Relaxed point defects in CuNb29N50 (Amm2)

Each is one defect in a periodic cell, named by the atoms that it adds and removes. Nearby atoms may have rearranged, and its site needn't be the most stable one. Unless it was free, the lattice is the bulk crystal's, which may come from another functional.

One interstitial H atom (CuHN50Nb29), relaxed in r2SCAN with the lattice free:
81
Lattice="10.3298 0 -0.0092 0.0046 -9.6478 -5.1737 0.0183 -19.2956 -20.6949" pbc="T T T"
N 3.384 -27.004 -23.891
N 7.005 -27.011 -23.885
Nb 0.025 -25.115 -23.773
N 5.196 -25.075 -23.457
N 1.851 -25.068 -22.713
N 8.535 -25.062 -22.715
Nb 1.994 -23.145 -22.058
Nb 8.391 -23.141 -22.054
N 3.833 -23.156 -21.194
N 6.55 -23.154 -21.193
N 1.431 -19.286 -20.289
N 8.952 -19.286 -20.272
N 1.37 -23.119 -20.218
N 9.01 -23.116 -20.215
H 0.396 -19.286 -20.169
Nb 3.192 -19.286 -19.393
Nb 7.247 -19.286 -19.402
N 3.379 -21.217 -18.717
N 7.001 -21.21 -18.711
N 5.16 -19.286 -18.222
N 0.017 -21.206 -17.774
Cu 10.343 -19.286 -17.781
N 0.017 -17.367 -17.774
Nb 5.184 -21.187 -17.614
Nb 5.184 -17.386 -17.614
N 1.891 -19.286 -17.491
N 8.476 -19.286 -17.438
Nb 1.979 -17.347 -16.892
Nb 8.384 -17.341 -16.889
N 3.846 -17.345 -16.011
N 6.525 -17.344 -16.005
N 1.378 -17.339 -15.04
N 8.994 -17.319 -15.035
Nb 3.226 -17.339 -14.188
Nb 7.143 -17.347 -14.18
Nb 3.221 -13.49 -14.176
Nb 7.146 -13.489 -14.169
Nb 10.34 -17.332 -13.471
N 3.379 -15.421 -13.545
N 6.993 -15.423 -13.541
Nb 0.016 -13.458 -13.426
N 5.187 -13.498 -13.109
N 0.018 -15.401 -12.814
Nb 5.187 -15.417 -12.438
N 1.842 -13.505 -12.365
N 8.526 -13.511 -12.367
Nb 1.984 -15.427 -11.711
Nb 8.382 -15.432 -11.707
Nb 1.974 -11.578 -11.718
Nb 8.379 -11.584 -11.716
N 3.841 -11.58 -10.837
N 6.521 -11.581 -10.832
N 1.374 -11.586 -9.866
N 8.989 -11.606 -9.861
Nb 3.221 -11.587 -9.014
Nb 7.138 -11.578 -9.006
N 3.362 -9.639 -8.369
N 6.996 -9.639 -8.381
Nb 10.335 -11.593 -8.297
N 5.18 -11.574 -7.919
N 5.18 -7.704 -7.919
N 0.035 -9.639 -7.616
Nb 5.202 -9.639 -7.26
N 1.825 -7.688 -7.192
N 8.544 -7.696 -7.176
Nb 2.004 -9.639 -6.656
Nb 8.381 -9.639 -6.558
N 3.835 -9.639 -5.679
N 6.499 -9.639 -5.684
N 3.82 -5.77 -5.673
N 6.537 -5.771 -5.671
N 1.356 -5.806 -4.697
N 8.997 -5.809 -4.694
Nb 3.212 -5.788 -3.829
Nb 7.137 -5.788 -3.822
N 3.37 -3.856 -3.197
N 6.984 -3.855 -3.193
N 0.009 -3.877 -2.467
Nb 5.178 -3.86 -2.09
N 1.821 -1.941 -2.018
N 8.539 -1.934 -2.003
